Relaxed structures: In0.0625Ga0.9375As/Al0.875Ga0.125As0.75Sb0.25 on GaAs(001)

Each layer is strained to the substrate's lattice, and an alloy is one quasirandom cell.

A superlattice of the two layers (Al21As41Ga25In2Sb7), relaxed in r2SCAN:
96
Lattice="7.9917 0 0 0 7.9917 0 0 0 34.8482" pbc="T T T"
Ga 0.035 4.01 0.687
In 0.023 7.988 0.676
Ga 3.969 4.077 0.78
Ga 3.966 7.908 0.793
As 6.018 4.016 2.127
As 1.978 4.016 2.185
As 5.931 7.973 2.212
As 2.055 7.971 2.265
Ga 2.008 2.013 3.6
Ga 5.984 2.015 3.564
Ga 1.988 5.976 3.64
Ga 6.008 5.978 3.602
As 4.005 2.01 5.001
As 7.984 1.999 4.991
As 4.006 5.98 5.01
As 7.985 5.991 5.036
Ga 4.001 0.001 6.409
Ga 7.99 0.009 6.426
Ga 4 3.993 6.408
Ga 7.989 3.985 6.426
As 2.004 0.002 7.834
As 5.991 0.002 7.835
As 2.016 3.991 7.814
As 5.978 3.991 7.814
Ga 2.018 2.01 9.239
Ga 5.978 2.01 9.231
Ga 2.016 5.979 9.234
Ga 5.979 5.979 9.226
As 7.987 2.082 10.597
As 7.987 5.906 10.596
As 4.005 1.995 10.675
As 4.004 5.994 10.675
Ga 4.005 0.001 12.097
Ga 4.007 3.991 12.089
Ga 7.981 3.994 12.092
In 7.976 7.99 12.112
As 2.003 3.988 13.485
As 5.988 3.989 13.539
As 2.097 0.001 13.581
As 5.89 0.001 13.631
Ga 2.019 2.019 14.936
Ga 2.035 5.966 14.916
Ga 5.968 2.014 15.008
Ga 5.958 5.971 14.991
As 0.037 5.994 16.31
As 0.033 1.992 16.364
As 3.955 2.017 16.418
As 3.958 5.969 16.414
Al 0.088 4.021 17.733
Ga 3.916 3.992 17.847
Al 0.098 7.961 17.754
Al 3.884 7.989 17.809
As 1.954 4.019 19.283
Sb 6.031 4.021 19.329
As 1.967 7.963 19.32
Sb 6.009 7.959 19.31
Al 1.907 2.018 20.678
Al 1.98 5.965 20.777
Al 6.129 1.987 20.908
Al 5.989 5.998 21.007
As 0.091 2.022 22.324
Sb 3.95 2.016 22.292
As 0.057 5.97 22.316
As 3.921 5.956 22.306
Al 0.114 7.987 23.694
Al 0.022 4.004 23.791
Al 3.862 7.886 23.77
Al 3.981 4.081 23.872
Sb 6.002 0.002 25.236
As 1.979 4.009 25.254
As 6.014 4.015 25.256
As 1.967 7.979 25.261
Al 1.991 2.004 26.652
Al 1.984 5.99 26.666
Al 5.995 2.101 26.781
Ga 6.011 5.927 26.783
As 0.049 2.014 28.143
As 3.943 2.009 28.124
As 0.055 5.982 28.138
As 3.948 5.989 28.124
Al 3.899 0.003 29.547
Ga 3.881 3.999 29.547
Al 0.091 7.977 29.538
Al 0.116 4.014 29.556
Sb 5.98 4.024 31.044
As 1.999 4.023 31.081
As 1.987 7.97 31.075
Sb 5.999 7.969 31.088
Al 1.942 2.008 32.456
Al 2.017 5.988 32.556
Al 6.092 2.022 32.656
Al 5.956 5.974 32.749
As 0.076 2.1 34.015
As 0.041 5.9 34
Sb 3.96 1.992 34.112
As 3.939 5.998 34.124
